Relaxed point defects in Sr3Si2As4 (C2/c)

Each is one defect in a periodic cell, named by the atoms that it adds and removes. Nearby atoms may have rearranged, and its site needn't be the most stable one. Unless it was free, the lattice is the bulk crystal's, which may come from another functional.

One Si vacancy (As24Si11Sr18, charge +2), loosely relaxed in r2SCAN+rVV10:
53
Lattice="0.6408 -8.4112 6.2193 0.6408 8.4112 6.2193 -13.1553 0 6.2245" pbc="T T T"
Sr -0.986 0.986 1.544
As -0.495 5.151 4.37
Sr -2.972 3.18 4.64
Sr -7.54 -1.066 4.664
Sr -2.965 -0.93 4.657
As -0.569 1.146 4.671
As -5.308 1.164 4.674
As -0.776 -3.273 4.823
Si -1.895 -5.389 5.193
Si -1.339 -2.998 7.129
Si -5.967 5.435 7.2
As -2.417 -5.076 7.537
As -7.066 3.327 7.607
As -11.768 -1.092 7.734
Sr -4.894 -3.105 7.789
As -7.261 -1.098 7.784
As -2.493 -1.104 7.763
Sr -4.927 0.997 7.769
Sr -9.479 1.102 7.766
Sr -0.472 1.274 7.774
Sr -0.349 5.32 7.783
As -2.681 7.323 7.787
As -2.816 3.362 7.935
As -7.326 -5.035 8.013
As 0.804 -2.819 8.233
Si -8.5 -2.966 8.362
Si -3.928 5.451 8.368
Si -7.939 -5.36 10.33
Si -12.527 3.039 10.283
Si -3.321 3.056 10.289
As -9.085 -3.258 10.704
As -4.436 5.145 10.706
As -9.179 -7.278 10.845
Sr -11.537 -1.1 10.792
Sr -11.502 -5.258 10.85
Sr -2.331 -1.053 10.895
Sr -6.903 -0.939 10.88
As -9.305 1.109 10.947
As -0.02 1.109 10.862
As -4.55 1.169 10.864
Sr -6.894 3.184 10.867
As -4.776 -3.269 11.091
As -9.365 5.134 11.05
Si -5.891 -5.363 11.48
Si -10.503 3.041 11.456
Si -9.895 5.412 13.398
As -11.059 3.323 13.782
Sr -8.837 -3.18 13.966
As -6.597 -1.098 13.984
Sr -4.291 1.109 13.99
Sr -8.733 1.166 13.983
As -11.352 -5.074 14.16
Sr -10.847 -0.971 17.144

One Si vacancy (As24Si11Sr18, charge +4), loosely relaxed in r2SCAN+rVV10:
53
Lattice="0.6408 -8.4112 6.2193 0.6408 8.4112 6.2193 -13.1553 0 6.2245" pbc="T T T"
Sr -1.034 0.919 1.459
As -0.512 1.315 4.539
Sr -3.027 -0.889 4.56
Sr -3.036 3.201 4.649
Sr -7.508 -1.056 4.724
As -5.296 1.174 4.673
As -0.833 -3.314 4.823
Si -1.751 -3.061 6.906
Si -5.955 5.391 7.222
As -2.544 -5.154 7.451
As -7.043 3.273 7.64
As -2.578 -1.137 7.684
Sr -0.42 1.168 7.693
As -2.649 7.244 7.696
Sr -5.027 -3.159 7.823
As -11.83 -1.131 7.826
As -7.289 -1.132 7.848
Sr -4.977 0.969 7.778
Sr -9.467 1.009 7.875
As -2.799 3.289 7.897
Sr -0.348 5.231 7.875
As -7.407 -5.094 8.064
Si -3.906 5.382 8.347
Si -8.518 -2.999 8.461
As 0.142 -3.313 9.761
Si -3.341 3.017 10.247
Si -7.953 -5.352 10.398
Si -12.293 3.115 10.36
As -4.396 5.12 10.689
Sr -11.514 -5.233 10.755
As -9.09 -3.263 10.81
Sr -2.402 -1.028 10.832
As 0.014 1.057 10.8
Sr -11.542 -1.098 10.911
Sr -6.901 -0.959 10.937
As -4.556 1.143 10.859
Sr -6.855 3.167 10.923
As -9.202 -7.236 10.99
As -9.276 1.104 11.022
As -4.782 -3.271 11.103
As -9.243 5.169 11.186
Si -1.277 2.928 11.335
Si -5.893 -5.365 11.508
Si -10.32 3.086 11.563
Si -9.898 5.413 13.502
As -11.051 3.296 13.815
As -6.562 -1.143 14.044
Sr -4.341 1.055 13.99
Sr -8.722 -3.221 14.097
Sr -8.771 1.04 14.089
As -11.798 -4.571 14.216
As -11.627 -2.071 14.35
Sr -10.727 -0.963 17.223

One Si vacancy (As24Si11Sr18, charge -2), relaxed in r2SCAN+rVV10:
53
Lattice="0.6408 -8.4112 6.2193 0.6408 8.4112 6.2193 -13.1553 0 6.2245" pbc="T T T"
Sr -0.909 0.986 1.552
As -0.628 1.172 4.615
Sr -7.618 -1.099 4.678
Sr -2.949 -0.916 4.652
As -5.346 1.135 4.679
Sr -2.924 3.167 4.699
As -0.619 5.063 4.735
As -0.799 -3.183 4.806
Si -1.901 -5.235 5.357
Si -0.859 -2.583 7.182
Si -5.998 5.37 7.219
As -7.141 3.291 7.58
As -2.033 -4.752 7.71
As -11.753 -1.179 7.666
As -2.572 -1.033 7.725
Sr -0.351 1.133 7.726
Sr -4.821 -3.184 7.761
As -7.207 -1.184 7.782
Sr -9.528 0.995 7.767
Sr -4.898 0.98 7.797
Sr -0.33 5.226 7.797
As -2.723 7.291 7.782
As -7.347 -5.152 7.956
As -11.815 2.982 7.954
As -2.803 3.313 8.081
Si -8.498 -3.047 8.311
Si -3.941 5.403 8.389
Si -12.616 3.154 10.16
Si -7.974 -5.416 10.283
Si -3.334 3.057 10.413
As -9.086 -3.302 10.638
As -4.513 5.156 10.726
As -9.22 -7.312 10.831
Sr -2.21 -1.14 10.839
Sr -11.566 -1.036 10.804
Sr -6.936 -0.982 10.883
As -9.264 1.106 10.922
As -4.568 1.138 10.921
As -0.126 1.225 10.896
Sr -6.946 3.15 10.871
As -9.399 5.096 11.019
Sr -11.54 -5.222 11.073
As -4.789 -3.302 11.104
Si -10.598 2.995 11.396
Si -5.935 -5.392 11.467
Si -9.915 5.331 13.36
As -11.027 3.25 13.798
As -11.861 -1.544 13.864
Sr -9.125 -3.218 13.98
As -6.655 -1.177 13.995
Sr -8.936 0.986 13.979
Sr -4.337 0.999 14.008
Sr -11.067 -1.086 16.984

One Si vacancy (As24Si11Sr18, charge -4), relaxed in r2SCAN+rVV10:
53
Lattice="0.6408 -8.4112 6.2193 0.6408 8.4112 6.2193 -13.1553 0 6.2245" pbc="T T T"
Sr -0.992 0.993 1.554
Sr -2.932 3.179 4.535
As -0.582 1.224 4.629
As -0.594 5.156 4.558
Sr -7.566 -1.077 4.666
Sr -2.826 -1.007 4.742
As -5.315 1.111 4.713
As -0.739 -3.257 4.764
Si -1.915 -5.226 5.426
Si -5.985 5.368 7.225
As -7.122 3.276 7.59
As -2.623 -5.332 7.659
As -11.769 -1.156 7.717
Sr -4.779 -3.183 7.759
Si -0.334 -2.641 7.779
As -7.225 -1.175 7.78
As -2.471 -1.099 7.816
Sr -4.839 0.936 7.808
Sr -9.563 1.023 7.762
Sr -0.349 1.106 7.772
Sr -0.349 5.198 7.773
As -2.723 7.253 7.832
As -7.367 -5.136 7.959
As -2.817 3.279 8.022
Si -8.503 -3.044 8.324
Si -3.926 5.364 8.389
Si -12.574 3.186 10.125
Si -7.945 -5.406 10.287
Si -3.292 3.032 10.394
As -9.07 -3.3 10.659
As -4.494 5.137 10.723
As -9.175 -7.297 10.836
Sr -11.611 -1.083 10.891
Sr -2.243 -1.08 10.878
Sr -6.925 -0.966 10.884
As -9.257 1.139 10.865
As -4.595 1.14 10.904
As -0.109 1.224 10.915
Sr -6.925 3.152 10.883
Sr -11.56 -5.231 11.011
As -9.357 5.138 11.047
As -4.781 -3.301 11.109
Si -10.557 3.032 11.376
Si -5.903 -5.408 11.482
Si -9.923 5.366 13.381
As -11.033 3.281 13.747
Sr -9.068 -3.182 14.01
As -6.624 -1.175 13.988
As -11.379 -1.099 13.956
Sr -9.011 0.936 13.962
Sr -4.286 1.023 14.005
As -11.232 -5.327 14.108
Sr -11.02 -1.006 17.027

One Si vacancy (As24Si11Sr18, charge +1, atomic moments summing to 0.3 μB), loosely relaxed in r2SCAN+rVV10:
53
Lattice="0.6408 -8.4112 6.2193 0.6408 8.4112 6.2193 -13.1553 0 6.2245" pbc="T T T"
Sr -0.968 0.996 1.541
As -0.558 5.138 4.476
Sr -2.961 3.177 4.649
Sr -7.553 -1.066 4.661
Sr -2.957 -0.938 4.654
As -0.574 1.144 4.658
As -5.315 1.158 4.674
As -0.796 -3.265 4.815
Si -1.909 -5.368 5.212
Si -1.254 -2.955 7.151
Si -5.964 5.428 7.196
As -2.376 -5.034 7.566
As -7.08 3.328 7.597
As -11.759 -1.091 7.732
Sr -0.332 5.315 7.748
Sr -4.888 -3.104 7.776
As -7.26 -1.091 7.777
As -2.502 -1.096 7.758
Sr -4.916 0.999 7.771
Sr -9.504 1.111 7.769
Sr -0.423 1.235 7.755
As -2.686 7.325 7.786
As -7.328 -5.047 7.995
As -2.793 3.349 7.96
Si -8.496 -2.968 8.345
Si -3.918 5.442 8.362
Si -7.945 -5.364 10.317
Si -3.334 3.046 10.303
Si -12.565 3.068 10.273
As -9.084 -3.259 10.682
As -4.454 5.143 10.698
As -9.184 -7.277 10.841
Sr -11.54 -1.096 10.829
Sr -11.515 -5.246 10.883
Sr -2.306 -1.077 10.886
Sr -6.914 -0.94 10.876
As -9.301 1.117 10.931
As -0.044 1.125 10.864
As -4.562 1.154 10.872
Sr -6.909 3.174 10.867
As -9.377 5.125 11.038
As -4.782 -3.272 11.083
Si -10.529 3.034 11.449
Si -5.898 -5.367 11.472
Si -9.899 5.409 13.388
As -11.038 3.317 13.797
Sr -8.873 -3.159 13.967
As -6.586 -1.099 13.981
Sr -8.76 1.139 13.972
Sr -4.277 1.115 13.99
As -11.328 -5.1 14.141
As -12.252 -2.783 14.489
Sr -10.888 -0.987 17.119

One Si vacancy (As24Si11Sr18, charge -1, atomic moments summing to 0.4 μB), loosely relaxed in r2SCAN+rVV10:
53
Lattice="0.6408 -8.4112 6.2193 0.6408 8.4112 6.2193 -13.1553 0 6.2245" pbc="T T T"
Sr -0.899 1.007 1.545
Sr -2.962 -0.922 4.65
As -0.588 1.153 4.62
Sr -7.603 -1.071 4.672
As -5.348 1.141 4.681
Sr -2.937 3.157 4.692
As -0.879 -3.251 4.776
As -0.661 5.074 4.792
Si -1.947 -5.325 5.281
Si -1.023 -2.775 7.142
Si -5.959 5.402 7.206
As -2.204 -4.899 7.645
As -7.099 3.31 7.592
As -11.757 -1.143 7.687
As -2.534 -1.069 7.731
Sr -0.329 1.102 7.724
Sr -4.849 -3.128 7.76
As -7.241 -1.114 7.777
Sr -4.89 0.985 7.783
Sr -9.566 1.087 7.786
Sr -0.327 5.243 7.815
As -2.694 7.307 7.791
As -7.309 -5.088 7.981
As -2.784 3.303 8.045
Si -8.484 -2.999 8.321
Si -3.907 5.411 8.378
Si -7.97 -5.39 10.302
Si -12.643 3.195 10.271
Si -3.37 3.023 10.361
As -9.087 -3.277 10.644
As -4.502 5.139 10.708
As -9.232 -7.287 10.846
Sr -11.572 -1.113 10.83
Sr -2.235 -1.145 10.861
Sr -6.936 -0.96 10.877
As -9.319 1.104 10.948
As -4.595 1.116 10.898
As -0.091 1.174 10.88
Sr -6.941 3.153 10.865
Sr -11.55 -5.198 11.015
As -9.387 5.108 11.028
As -4.794 -3.291 11.087
Si -10.59 3.023 11.436
Si -5.924 -5.38 11.468
Si -9.896 5.372 13.373
As -11.008 3.28 13.822
As -11.902 -2.162 13.879
Sr -8.937 -3.167 13.953
As -6.58 -1.118 13.987
Sr -8.79 1.1 13.988
Sr -4.242 1.092 13.993
As -11.286 -5.112 14.2
Sr -11.057 -1.118 17

One Si vacancy (As24Si11Sr18, charge -3, atomic moments summing to 0.4 μB), relaxed in r2SCAN+rVV10:
53
Lattice="0.6408 -8.4112 6.2193 0.6408 8.4112 6.2193 -13.1553 0 6.2245" pbc="T T T"
Sr -0.987 0.986 1.551
Sr -2.949 3.172 4.539
As -0.586 1.235 4.632
Sr -7.566 -1.09 4.665
Sr -2.844 -0.993 4.745
As -5.313 1.097 4.731
As -0.707 -3.233 5.011
Si -1.915 -5.245 5.481
Si -5.993 5.363 7.222
As -7.11 3.262 7.596
As -2.64 -5.371 7.692
As -11.78 -1.17 7.7
Sr -9.546 1.005 7.748
Sr -4.786 -3.204 7.768
Si -0.338 -2.451 7.794
As -7.212 -1.184 7.78
Sr -4.831 0.932 7.818
Sr -0.349 1.158 7.773
Sr -0.347 5.218 7.777
As -2.414 -1.123 7.856
As -2.71 7.241 7.851
As -7.377 -5.148 7.955
As -2.8 3.285 8.033
Si -8.497 -3.05 8.326
Si -3.936 5.36 8.396
Si -12.572 3.164 10.062
Si -7.946 -5.418 10.285
Si -3.274 3.043 10.413
As 0.013 -3.228 10.508
As -9.068 -3.307 10.658
As -4.485 5.138 10.733
As -9.178 -7.314 10.82
Sr -11.594 -1.066 10.849
Sr -2.261 -1.06 10.922
Sr -6.926 -0.966 10.884
As -9.272 1.146 10.862
As -4.581 1.148 10.907
As -0.108 1.232 10.912
Sr -6.927 3.152 10.885
Sr -11.544 -5.241 11.006
As -9.367 5.14 11.037
As -4.784 -3.306 11.11
Si -10.576 3.043 11.355
Si -5.904 -5.417 11.484
Si -9.915 5.359 13.374
As -11.053 3.285 13.733
As -11.428 -1.119 13.921
Sr -9.06 -3.209 14
As -6.639 -1.184 13.988
Sr -9.016 0.938 13.952
Sr -4.304 1.004 14.021
As -11.208 -5.37 14.072
Sr -11.006 -0.989 17.03

One As vacancy (As23Si12Sr18, charge +3), loosely relaxed in r2SCAN+rVV10:
53
Lattice="0.6408 -8.4112 6.2193 0.6408 8.4112 6.2193 -13.1553 0 6.2245" pbc="T T T"
Sr -0.972 0.908 1.552
As -0.53 5.088 4.402
Sr -3.027 -0.891 4.614
As -0.801 -3.264 4.726
Sr -7.543 -1.09 4.689
As -0.584 1.11 4.679
As -5.329 1.16 4.696
Sr -2.991 3.152 4.768
Si -1.857 -5.397 5.206
Si -1.435 -2.793 6.941
Si -5.98 5.41 7.234
As -2.305 -5.028 7.611
As -7.092 3.302 7.622
As -11.793 -1.15 7.705
As -2.572 -1.006 7.736
Sr -0.398 5.275 7.746
Sr -4.887 -3.112 7.824
As -7.268 -1.124 7.809
Sr -9.497 1.034 7.767
Sr -4.99 1.004 7.8
Sr -0.494 1.303 7.777
As -2.707 7.296 7.774
As -7.312 -5.044 8.026
As -2.839 3.336 8.025
Si -0.01 -3.848 8.36
Si -8.505 -2.989 8.373
Si -3.945 5.432 8.41
Si -7.945 -5.372 10.338
Si -12.484 2.977 10.339
Si -3.334 3.036 10.366
As -9.094 -3.273 10.714
Sr -11.537 -1.119 10.741
As -9.181 -7.292 10.848
Sr -11.493 -5.27 10.835
As -4.437 5.133 10.757
Sr -2.345 -1.064 10.895
Sr -6.902 -0.966 10.906
As -4.551 1.148 10.91
As -0.02 1.093 10.872
Sr -6.893 3.166 10.885
As -9.303 1.077 10.957
As -4.771 -3.282 11.126
As -9.37 5.108 11.054
Si -5.907 -5.368 11.495
Si -10.465 3.011 11.491
Si -9.899 5.37 13.405
As -11.062 3.287 13.797
Sr -8.823 -3.23 13.963
As -6.618 -1.131 14.016
Sr -4.317 1.067 14.026
Sr -8.702 1.156 13.988
As -11.336 -5.195 14.158
Sr -10.825 -0.98 17.15

One As vacancy (As23Si12Sr18, charge -1), relaxed in r2SCAN+rVV10:
53
Lattice="0.6408 -8.4112 6.2193 0.6408 8.4112 6.2193 -13.1553 0 6.2245" pbc="T T T"
Sr -0.902 1.026 1.64
As -0.421 5.005 4.294
Sr -7.616 -1.069 4.687
Sr -2.978 -0.964 4.669
As -5.349 1.15 4.682
Sr -2.928 3.155 4.667
As -0.872 -3.269 4.793
As -0.699 1.069 4.751
Si -1.95 -5.353 5.273
Si -1.286 -2.954 7.205
Si -5.99 5.385 7.234
As -2.431 -5.08 7.61
As -7.151 3.3 7.609
Sr -0.35 5.246 7.684
Sr -4.918 -3.171 7.785
As -11.787 -1.138 7.771
As -7.273 -1.14 7.798
As -2.641 -1.129 7.771
Sr -4.941 0.976 7.781
Sr -0.361 1.085 7.803
As -2.693 7.279 7.769
Sr -9.546 1.02 7.865
As -7.383 -5.117 8.007
As -2.811 3.306 7.988
Si -8.525 -3.021 8.349
Si -3.929 5.398 8.381
Si -12.493 2.831 10.056
Si -7.972 -5.36 10.339
Si -3.356 3.027 10.33
Sr -11.577 -5.174 10.736
As -9.096 -3.264 10.693
As -4.502 5.119 10.715
Sr -2.258 -1.114 10.857
Sr -11.575 -1.047 10.944
Sr -6.924 -0.973 10.908
As -9.226 1.107 10.935
As -4.57 1.121 10.883
Sr -6.941 3.151 10.913
As -9.239 -7.21 10.97
As -0.064 1.163 10.965
As -4.776 -3.292 11.122
As -9.402 5.089 11.059
Si -10.571 2.96 11.428
Si -5.925 -5.373 11.493
Si -9.925 5.379 13.39
As -11.036 3.298 13.791
Sr -9.051 -3.17 14.005
As -6.609 -1.154 14.01
As -11.221 -0.969 14.026
Sr -8.908 0.982 14.024
Sr -4.294 1.066 13.996
Si -12.276 -3.104 14.372
Sr -10.933 -0.99 17.09

One interstitial Sr atom (As24Si12Sr19, charge +2), loosely relaxed in r2SCAN+rVV10:
55
Lattice="0.6408 -8.4112 6.2193 0.6408 8.4112 6.2193 -13.1553 0 6.2245" pbc="T T T"
Sr -0.964 0.955 1.532
As -0.511 5.101 4.461
As -0.634 1.105 4.62
As -5.303 1.321 4.625
Sr -2.929 3.185 4.609
As -0.811 -3.331 4.831
Sr -2.732 -0.983 4.764
Si -1.887 -5.452 5.221
Sr -8.49 -1.194 5.215
Si -1.351 -3.025 7.177
Si -5.989 5.347 7.21
As -2.467 -5.116 7.54
As -11.701 -1.117 7.649
As -7.118 3.281 7.578
Sr -4.958 0.95 7.68
Sr -0.307 5.269 7.735
Sr -4.914 -3.107 7.825
As -2.57 -1.143 7.797
Sr -0.294 1.042 7.757
As -7.38 -5.088 7.944
As -7.243 -1.088 7.857
Sr -9.585 1.208 7.884
As -2.706 3.173 7.904
As -2.771 7.238 7.865
Si -8.51 -3.001 8.306
Si 0.68 -3.026 8.341
Si -3.832 5.165 8.308
Sr -5.223 7.259 9.698
Si -7.964 -5.329 10.273
Si -3.246 2.822 10.252
Si -12.579 2.99 10.29
As -9.11 -3.254 10.61
Sr -11.519 -1.104 10.83
As -4.582 1.017 10.753
Sr -6.93 3.119 10.841
As -4.293 4.858 10.777
As -9.27 -7.127 10.923
Sr -11.565 -5.217 10.887
Sr -2.297 -1.11 10.898
Sr -6.954 -0.982 10.899
As -0.03 1.081 10.895
As -9.53 4.929 10.946
As -9.275 1.07 10.965
As -4.759 -3.24 11.129
Si -5.942 -5.29 11.464
Si -10.587 2.893 11.489
Si -9.928 5.337 13.343
Sr -4.278 1.364 13.763
As -11.05 3.285 13.82
Sr -8.956 -3.19 13.908
As -11.239 -1.157 13.951
As -6.647 -1.153 13.975
Sr -8.909 0.991 14.047
As -11.38 -5.129 14.192
Sr -10.979 -0.974 17.031

One interstitial Si atom (As24Si13Sr18, charge +2, atomic moments summing to 0.9 μB), loosely relaxed in r2SCAN+rVV10:
55
Lattice="0.6408 -8.4112 6.2193 0.6408 8.4112 6.2193 -13.1553 0 6.2245" pbc="T T T"
Sr -0.986 0.965 1.522
As -0.484 5.039 4.491
Sr -7.64 -1.062 4.643
As -0.608 1.066 4.552
As -5.351 1.095 4.677
Sr -2.971 3.04 4.652
Sr -2.948 -0.965 4.773
As -0.758 -3.242 4.876
Si -2 -5.221 5.3
Si -1.338 -3.015 7.227
Si -5.985 5.417 7.182
Sr -0.104 1.154 7.534
As -2.504 -5.092 7.62
As -7.104 3.327 7.595
As -11.8 -1.113 7.711
Sr -5.083 1.006 7.703
Sr -4.957 -3.124 7.81
As -7.301 -1.124 7.77
Sr -9.561 1.098 7.756
Sr -0.322 5.264 7.842
As -2.564 -1.067 7.948
As -2.658 7.351 7.927
As -7.378 -5.114 7.951
As -2.819 3.313 8.009
Si -8.523 -3.022 8.322
Si 0.695 -3.033 8.376
Si -3.957 5.497 8.386
Si -2.377 0.84 9.554
Si -7.976 -5.419 10.281
Si -12.518 2.966 10.272
Si -3.374 3.254 10.319
As -9.092 -3.325 10.653
As -4.564 5.247 10.726
Sr -11.531 -5.261 10.828
Sr -11.462 -1.104 10.83
As -4.378 1.128 10.839
As -0.34 1.141 10.803
As -9.239 -7.286 10.854
Sr -6.971 -1.031 10.858
As -9.226 1.118 10.878
Sr -6.934 3.169 10.882
As -9.379 5.095 11.033
As -4.823 -3.367 11.061
Sr -2.333 -1.574 11.184
Si -10.475 2.994 11.435
Si -5.951 -5.434 11.47
Si -9.914 5.416 13.368
As -11.014 3.324 13.783
As -6.557 -1.093 13.931
Sr -8.907 -3.152 13.958
As -11.246 -1.15 13.988
Sr -8.884 0.966 13.974
Sr -4.301 1.09 14.043
As -11.37 -5.123 14.148
Sr -10.879 -1.023 17.066

One interstitial Si atom (As24Si13Sr18, charge +4), loosely relaxed in r2SCAN+rVV10:
55
Lattice="0.6408 -8.4112 6.2193 0.6408 8.4112 6.2193 -13.1553 0 6.2245" pbc="T T T"
Sr -0.953 1.014 1.573
As -5.319 0.955 4.48
As -0.546 5.105 4.512
Sr -2.909 3.097 4.56
As -0.599 1.115 4.652
Sr -2.725 -0.978 4.79
As -0.787 -3.296 4.89
Sr -7.992 -1.166 4.976
Si -1.911 -5.331 5.307
Si -5.921 5.138 7.108
Si -1.343 -2.971 7.238
As -7.155 3.162 7.461
As -2.501 -5.051 7.594
Sr -4.976 0.905 7.671
Sr -4.971 -3.063 7.753
As -11.856 -1.129 7.761
As -2.591 -1.097 7.81
Sr -0.236 1.034 7.765
Sr -0.313 5.219 7.79
As -7.45 -5.058 7.903
As -7.306 -1.07 7.912
Sr -9.66 1.096 7.851
As -2.707 3.128 7.873
As -2.962 7.266 7.91
Si -3.907 5.073 8.293
Si -8.559 -2.974 8.372
Si 0.689 -3.007 8.399
Si -4.889 7.37 9.321
Si -8.071 -5.407 10.203
Si -3.19 2.798 10.186
Si -12.546 3.018 10.344
As -4.544 5.295 10.624
As -9.07 -3.304 10.71
As -4.63 1.125 10.729
Sr -7.006 3.178 10.815
As -9.258 -7.264 10.89
Sr -11.548 -5.252 10.922
Sr -11.492 -1.102 10.891
Sr -2.35 -1.113 10.87
Sr -6.948 -0.999 10.933
As -0.181 1.138 10.92
As -4.786 -3.438 11.019
As -9.25 1.102 10.954
As -9.482 5.065 11.07
Si -6.054 -5.468 11.334
Si -10.529 2.965 11.528
Si -9.964 5.404 13.428
Sr -4.32 1.506 13.729
As -11.038 3.301 13.861
As -11.197 -1.16 14.016
Sr -8.941 0.988 14.034
Sr -8.925 -3.196 14.056
As -11.372 -5.098 14.231
As -6.228 -1.216 14.17
Sr -10.961 -0.972 17.109

One interstitial Si atom (As24Si13Sr18, charge -2), loosely relaxed in r2SCAN+rVV10:
55
Lattice="0.6408 -8.4112 6.2193 0.6408 8.4112 6.2193 -13.1553 0 6.2245" pbc="T T T"
Sr -0.9 1.062 1.595
Sr -7.535 -1.242 4.536
As -0.526 5.123 4.512
As -5.233 1.075 4.623
Sr -2.882 -0.907 4.748
As -0.573 1.162 4.711
Sr -2.962 3.152 4.675
As -0.768 -3.3 4.904
Si -1.947 -5.383 5.233
As -7.715 2.796 7.107
Si -1.371 -2.988 7.229
Si -5.787 5.738 7.198
As -2.495 -5.079 7.584
Sr -4.959 -3.095 7.749
As -7.345 -1.136 7.749
As -11.903 -1.187 7.832
As -2.585 -1.096 7.847
Sr -9.719 0.892 7.795
Sr -0.353 1.086 7.834
Sr -5.157 1.197 7.788
Sr -0.336 5.23 7.835
As -2.802 3.398 7.931
As -2.424 7.437 7.878
As -7.399 -5.079 7.958
Si -8.531 -3.027 8.377
Si 0.676 -3.016 8.39
Si -3.766 5.622 8.368
Si -6.485 4.08 8.587
Si -7.978 -5.473 10.26
Si -3.356 3.066 10.257
Si -12.512 3.053 10.367
As -9.026 -3.346 10.731
As -9.208 -7.387 10.821
Sr -6.927 -0.982 10.821
As -4.314 5.203 10.757
Sr -11.472 -5.28 10.944
Sr -11.528 -1.135 10.944
As -9.334 1.087 10.908
As -4.493 1.124 10.861
As -0.049 1.141 10.931
Sr -2.328 -1.095 10.979
As -4.798 -3.339 11.131
Sr -6.945 3.036 11.167
As -9.348 5.107 11.177
Si -5.921 -5.487 11.327
Si -10.478 3.022 11.531
Si -9.962 5.381 13.485
As -6.532 -0.83 13.849
As -11.058 3.269 13.874
Sr -8.941 0.966 13.998
Sr -4.217 1.147 13.98
Sr -8.729 -3.145 14.068
As -11.241 -1.142 14.051
As -11.28 -5.063 14.263
Sr -10.871 -1.01 17.146

One interstitial Si atom (As24Si13Sr18, charge -4), loosely relaxed in r2SCAN+rVV10:
55
Lattice="0.6408 -8.4112 6.2193 0.6408 8.4112 6.2193 -13.1553 0 6.2245" pbc="T T T"
Sr -0.899 1.066 1.507
Sr -3.151 -1.123 4.541
As -0.538 5.093 4.47
As -5.441 1.148 4.624
As -0.632 1.125 4.635
Sr -7.818 -0.923 4.657
Sr -3.027 3.116 4.654
As -0.818 -3.327 4.83
Si -1.847 -5.508 5.217
Si -1.454 -3.013 7.16
Si -6.19 5.435 7.538
As -2.413 7.523 7.471
As -2.488 -5.123 7.633
As -7.262 3.279 7.583
As -2.618 -1.065 7.69
Sr -4.998 1.003 7.678
As -11.767 -1.076 7.777
As -7.335 -1.108 7.76
Sr -9.581 1.139 7.792
Sr -0.396 1.141 7.751
Sr -0.299 5.313 7.811
As -2.788 3.276 7.916
As -7.42 -5.106 7.982
Sr -4.941 -3.158 8.031
Si -8.549 -3.013 8.327
Si 0.609 -2.98 8.319
Si -3.267 5.579 8.351
Si -5.126 5.924 9.568
Si -7.974 -5.345 10.319
Si -3.247 2.833 10.278
Si -12.564 3.019 10.286
As -9.114 -3.242 10.672
Sr -11.564 -5.208 10.839
Sr -2.308 -1.189 10.772
As -4.567 0.961 10.766
As 0.069 1.07 10.808
Sr -6.875 3.179 10.799
As -9.298 -7.178 10.903
Sr -11.578 -1.09 10.882
Sr -6.94 -0.959 10.863
As -9.289 1.13 10.876
As -9.357 5.111 11.037
As -4.757 -3.271 11.261
Si -10.499 3.03 11.435
As -4.292 4.633 11.355
Si -5.909 -5.316 11.473
Si -9.963 5.418 13.388
As -11.1 3.336 13.794
Sr -8.982 -3.093 13.949
As -6.826 -0.98 13.904
Sr -4.29 0.965 13.936
As -11.316 -1.078 13.985
Sr -8.993 1.059 13.993
As -11.363 -5.044 14.147
Sr -10.884 -1.002 17.106

One interstitial Si atom (As24Si13Sr18, charge +3, atomic moments summing to 0.5 μB), relaxed in r2SCAN+rVV10:
55
Lattice="0.6408 -8.4112 6.2193 0.6408 8.4112 6.2193 -13.1553 0 6.2245" pbc="T T T"
Sr -0.982 0.965 1.508
As -0.624 1.049 4.531
As -0.479 5.03 4.533
Sr -7.666 -1.067 4.649
As -5.355 1.089 4.657
Sr -2.973 3.038 4.668
Sr -2.972 -0.946 4.76
As -0.797 -3.227 4.977
Si -2.026 -5.222 5.321
Si -5.983 5.403 7.167
Si -1.263 -3.032 7.326
Sr -0.033 1.186 7.484
As -2.506 -5.061 7.636
As -7.11 3.328 7.578
As -11.804 -1.11 7.715
Sr -5.134 1.005 7.678
Sr -4.998 -3.124 7.837
As -7.307 -1.125 7.77
Sr -9.559 1.098 7.764
As -7.385 -5.119 7.94
As -2.565 -1.031 7.936
Sr -0.303 5.264 7.858
As -2.658 7.349 7.936
As -2.808 3.293 8.006
Si -8.527 -3.024 8.316
Si 0.762 -3.035 8.442
Si -3.964 5.496 8.386
Si -2.369 0.899 9.392
Si -7.983 -5.42 10.272
Si -12.526 2.95 10.286
Si -3.382 3.265 10.324
As -9.093 -3.327 10.644
As -0.386 1.133 10.747
As -4.567 5.232 10.726
Sr -11.531 -5.25 10.825
Sr -11.447 -1.109 10.825
As -4.32 1.08 10.779
As -9.247 -7.278 10.864
Sr -6.981 -1.031 10.854
As -9.236 1.115 10.893
Sr -6.954 3.161 10.873
As -9.395 5.088 11.024
As -4.817 -3.372 11.053
Sr -2.347 -1.577 11.215
Si -5.957 -5.439 11.454
Si -10.483 2.992 11.451
Si -9.91 5.425 13.359
As -10.99 3.337 13.804
Sr -8.9 -3.158 13.95
As -6.537 -1.103 13.927
As -11.233 -1.152 13.997
Sr -8.871 0.965 13.984
Sr -4.314 1.09 14.027
As -11.362 -5.131 14.17
Sr -10.87 -1.015 17.074
